Relaxed structures: BaInSnH

The amount of Ga in BaInSnH was varied, by putting it in place of one In atom in cells of 36, 24 and 16 atoms. In each cell the atoms and the lattice relaxed.

BaInSnH (P3m1), relaxed in vdW-DF3-opt2 (Quantum ESPRESSO):
{"group": "P3m1", "cell": {"a": 4.771, "c": 5.297}, "sites": [["Ba", "1a", 0, 0, 0.0031], ["H", "1b", "1/3", "2/3", 0.0662], ["In", "1b", "1/3", "2/3", 0.4348], ["Sn", "1c", "2/3", "1/3", 0.5753]]}

BaInSnH (P3m1), relaxed in TPSS (VASP):
{"group": "P3m1", "cell": {"a": 4.789, "c": 5.328}, "sites": [["Ba", "1a", 0, 0, 0.0032], ["H", "1b", "1/3", "2/3", 0.0684], ["In", "1b", "1/3", "2/3", 0.437], ["Sn", "1c", "2/3", "1/3", 0.5709]]}

Ga substituting for In in BaInSnH (P3m1), 11.1% Ga, relaxed in HSE06 (our DFT code):
{"group": "R3m", "cell": {"a": 14.225, "c": 16.324}, "sites": [["Ba", "9b", 0.1108, 0.5554, 0.556], ["Ba", "9b", 0.111, 0.5555, 0.2224], ["Ba", "9b", 0.111, 0.222, 0.2248], ["Ga", "3a", 0, 0, 0.0253], ["H", "3a", 0, 0, 0.2506], ["H", "3a", 0, 0, 0.5812], ["H", "3a", 0, 0, 0.9195], ["H", "18c", 0.0002, 0.3339, 0.5819], ["In", "3a", 0, 0, 0.3688], ["In", "3a", 0, 0, 0.6999], ["In", "18c", 0.0027, 0.3353, 0.7009], ["Sn", "9b", 0.2111, 0.1056, 0.0743], ["Sn", "9b", 0.2218, 0.4437, 0.0779], ["Sn", "9b", 0.2222, 0.4444, 0.4102]]}

Ga substituting for In in BaInSnH (P3m1), 11.1% Ga, relaxed in PBEsol (our DFT code):
{"group": "R3m", "cell": {"a": 14.134, "c": 15.767}, "sites": [["Ba", "9b", 0.1104, 0.5552, 0.89], ["Ba", "9b", 0.1109, 0.5554, 0.5572], ["Ba", "9b", 0.111, 0.5555, 0.2266], ["Ga", "3a", 0, 0, 0.3574], ["H", "3a", 0, 0, 0.2476], ["H", "3a", 0, 0, 0.5806], ["H", "3a", 0, 0, 0.9106], ["H", "18c", 0.0003, 0.3339, 0.9115], ["In", "3a", 0, 0, 0.034], ["In", "3a", 0, 0, 0.7034], ["In", "18c", 0.003, 0.3355, 0.0353], ["Sn", "9b", 0.21, 0.105, 0.4094], ["Sn", "9b", 0.2218, 0.4435, 0.4133], ["Sn", "9b", 0.2221, 0.4442, 0.7449]]}

Ga substituting for In in BaInSnH (P3m1), 11.1% Ga, relaxed in r2SCAN (our DFT code):
{"group": "R3m", "cell": {"a": 14.235, "c": 16.367}, "sites": [["Ba", "9b", 0.1107, 0.5553, 0.5558], ["Ba", "9b", 0.111, 0.5555, 0.2224], ["Ba", "9b", 0.111, 0.222, 0.2247], ["Ga", "3a", 0, 0, 0.025], ["H", "3a", 0, 0, 0.2507], ["H", "3a", 0, 0, 0.5816], ["H", "3a", 0, 0, 0.9203], ["H", "18c", 0.0001, 0.3339, 0.5821], ["In", "3a", 0, 0, 0.3686], ["In", "3a", 0, 0, 0.6999], ["In", "18c", 0.0028, 0.3354, 0.7008], ["Sn", "9b", 0.2108, 0.1054, 0.0743], ["Sn", "9b", 0.2218, 0.4437, 0.0778], ["Sn", "9b", 0.2222, 0.4443, 0.4101]]}

Ga substituting for In in BaInSnH (P3m1), 11.1% Ga, relaxed in vdW-DF3-opt2 (Quantum ESPRESSO):
{"group": "R3m", "cell": {"a": 14.223, "c": 15.956}, "sites": [["Ba", "9b", 0.1103, 0.5551, 0.8898], ["Ba", "9b", 0.1109, 0.5554, 0.2268], ["Ba", "9b", 0.111, 0.5555, 0.5571], ["Ga", "3a", 0, 0, 0.3568], ["H", "3a", 0, 0, 0.2475], ["H", "3a", 0, 0, 0.5803], ["H", "3a", 0, 0, 0.9107], ["H", "18c", 0.0003, 0.334, 0.9113], ["In", "3a", 0, 0, 0.0338], ["In", "3a", 0, 0, 0.7029], ["In", "18c", 0.0032, 0.3356, 0.0349], ["Sn", "9b", 0.2098, 0.1049, 0.4102], ["Sn", "9b", 0.2217, 0.4435, 0.4138], ["Sn", "9b", 0.2221, 0.4441, 0.7456]]}

Ga substituting for In in BaInSnH (P3m1), 16.7% Ga, relaxed in HSE06 (our DFT code):
{"group": "P31m", "cell": {"a": 8.201, "c": 10.84}, "sites": [["Ba", "3c", 0, 0.6642, 0.4986], ["Ba", "3c", 0, 0.6685, 0.0023], ["Ga", "1a", 0, 0, 0.2081], ["H", "1a", 0, 0, 0.0491], ["H", "1a", 0, 0, 0.5388], ["H", "2b", "1/3", "2/3", 0.0404], ["H", "2b", "1/3", "2/3", 0.5385], ["In", "1a", 0, 0, 0.7157], ["In", "2b", "1/3", "2/3", 0.2186], ["In", "2b", "1/3", "2/3", 0.7176], ["Sn", "3c", 0, 0.3186, 0.2798], ["Sn", "3c", 0, 0.3332, 0.7848]]}

Ga substituting for In in BaInSnH (P3m1), 16.7% Ga, relaxed in PBEsol (our DFT code):
{"group": "P31m", "cell": {"a": 8.157, "c": 10.448}, "sites": [["Ba", "3c", 0, 0.6631, 0.4999], ["Ba", "3c", 0, 0.6683, 0.0042], ["Ga", "1a", 0, 0, 0.208], ["H", "1a", 0, 0, 0.0426], ["H", "1a", 0, 0, 0.5322], ["H", "2b", "1/3", "2/3", 0.0355], ["H", "2b", "1/3", "2/3", 0.5319], ["In", "1a", 0, 0, 0.7159], ["In", "2b", "1/3", "2/3", 0.2209], ["In", "2b", "1/3", "2/3", 0.7185], ["Sn", "3c", 0, 0.3179, 0.2831], ["Sn", "3c", 0, 0.3331, 0.7883]]}

Ga substituting for In in BaInSnH (P3m1), 16.7% Ga, relaxed in r2SCAN (our DFT code):
{"group": "P31m", "cell": {"a": 8.208, "c": 10.87}, "sites": [["Ba", "3c", 0, 0.6642, 0.4985], ["Ba", "3c", 0, 0.6684, 0.0023], ["Ga", "1a", 0, 0, 0.2078], ["H", "1a", 0, 0, 0.0503], ["H", "1a", 0, 0, 0.5392], ["H", "2b", "1/3", "2/3", 0.0407], ["H", "2b", "1/3", "2/3", 0.5387], ["In", "1a", 0, 0, 0.7156], ["In", "2b", "1/3", "2/3", 0.2185], ["In", "2b", "1/3", "2/3", 0.7174], ["Sn", "3c", 0, 0.3182, 0.2796], ["Sn", "3c", 0, 0.3332, 0.7847]]}

Ga substituting for In in BaInSnH (P3m1), 16.7% Ga, relaxed in vdW-DF3-opt2 (Quantum ESPRESSO):
{"group": "P31m", "cell": {"a": 8.207, "c": 10.579}, "sites": [["Ba", "3c", 0, 0.6632, 0.5003], ["Ba", "3c", 0, 0.6682, 0.0043], ["Ga", "1a", 0, 0, 0.2069], ["H", "1a", 0, 0, 0.0425], ["H", "1a", 0, 0, 0.5323], ["H", "2b", "1/3", "2/3", 0.0351], ["H", "2b", "1/3", "2/3", 0.5319], ["In", "1a", 0, 0, 0.7154], ["In", "2b", "1/3", "2/3", 0.2201], ["In", "2b", "1/3", "2/3", 0.718], ["Sn", "3c", 0, 0.3177, 0.2837], ["Sn", "3c", 0, 0.333, 0.7888]]}

Ga substituting for In in BaInSnH (P3m1), 25% Ga, relaxed in HSE06 (our DFT code):
16
Lattice="-4.7165 -0.0013 -5.4229 4.7165 -0.0013 -5.4229 -4.7165 -8.1701 -0.002" pbc="T T T"
Ba -2.364 -4.091 -10.808
Ga -4.716 -5.454 -8.598
In -2.361 -1.354 -8.478
Sn -2.454 -6.753 -7.81
Sn 0 -2.731 -7.757
Ba -2.353 -4.089 -5.385
Ba 0 -0.003 -5.42
H -4.716 -5.449 -4.979
H -2.374 -1.355 -4.994
H 2.374 -1.355 -4.994
H 0 -5.46 -4.901
In -4.716 -5.462 -3.054
In -2.355 -1.353 -3.055
Sn -2.263 -6.752 -2.388
Sn 0 -2.834 -2.397
Ba -4.716 -8.161 -0.04

Ga substituting for In in BaInSnH (P3m1), 25% Ga, relaxed in PBEsol (our DFT code):
16
Lattice="-4.6867 -0.0013 -5.2403 4.6867 -0.0013 -5.2403 -4.6867 -8.1188 -0.002" pbc="T T T"
Ba -2.35 -4.063 -10.425
Ga -4.687 -5.42 -8.318
In -2.347 -1.343 -8.175
Sn -2.446 -6.707 -7.517
Sn 0 -2.716 -7.463
Ba -2.337 -4.062 -5.184
Ba 0 -0.007 -5.215
H -4.687 -5.418 -4.866
H -2.357 -1.347 -4.879
H 2.357 -1.347 -4.879
H 0 -5.423 -4.808
In -4.687 -5.432 -2.937
In -2.34 -1.342 -2.934
Sn -2.241 -6.705 -2.277
Sn 0 -2.823 -2.287
Ba -4.687 -8.11 -0.03

Ga substituting for In in BaInSnH (P3m1), 25% Ga, relaxed in r2SCAN (our DFT code):
16
Lattice="-4.7193 -0.0013 -5.4375 4.7193 -0.0013 -5.4375 -4.7193 -8.1751 -0.002" pbc="T T T"
Ba -2.365 -4.093 -10.839
Ga -4.719 -5.457 -8.625
In -2.363 -1.355 -8.502
Sn -2.458 -6.756 -7.834
Sn 0 -2.732 -7.781
Ba -2.355 -4.092 -5.401
Ba 0 -0.003 -5.436
H -4.719 -5.452 -4.988
H -2.377 -1.356 -5.004
H 2.377 -1.356 -5.004
H 0 -5.464 -4.902
In -4.719 -5.466 -3.063
In -2.356 -1.354 -3.065
Sn -2.261 -6.755 -2.397
Sn 0 -2.839 -2.405
Ba -4.719 -8.167 -0.043

Ga substituting for In in BaInSnH (P3m1), 25% Ga, relaxed in vdW-DF3-opt2 (Quantum ESPRESSO):
16
Lattice="-4.7166 -0.0013 -5.3037 4.7166 -0.0013 -5.3037 -4.7166 -8.171 -0.002" pbc="T T T"
Ba -2.363 -4.088 -10.548
Ga -4.717 -5.455 -8.429
In -2.361 -1.351 -8.279
Sn -2.464 -6.748 -7.6
Sn 0 -2.734 -7.549
Ba 0 -0.008 -5.274
Ba -2.353 -4.086 -5.244
H -4.717 -5.453 -4.924
H 0 -5.461 -4.869
H -2.375 -1.354 -4.941
H 2.375 -1.354 -4.941
In -4.717 -5.469 -2.976
In -2.356 -1.349 -2.976
Sn -2.252 -6.747 -2.296
Sn 0 -2.843 -2.311
Ba -4.717 -8.164 -0.033

Ga substituting for In in BaInSnH (P3m1), 25% Ga, relaxed in TPSS (VASP):
16
Lattice="-4.7322 -0.0015 -5.3371 4.7322 -0.0015 -5.3371 -4.7322 -8.1981 -0.0023" pbc="T T T"
Ba -2.368 -4.099 -10.614
Ga -4.732 -5.477 -8.48
In -2.371 -1.355 -8.32
Sn -2.474 -6.77 -7.669
Sn 0 -2.743 -7.622
Ba -2.364 -4.098 -5.277
Ba 0 -0.008 -5.306
H -2.379 -1.358 -4.96
H 2.379 -1.358 -4.96
H -4.732 -5.471 -4.945
H 0 -5.479 -4.88
In -4.732 -5.487 -2.986
In -2.361 -1.353 -2.983
Sn -2.259 -6.768 -2.332
Sn 0 -2.857 -2.349
Ba -4.732 -8.197 -0.031
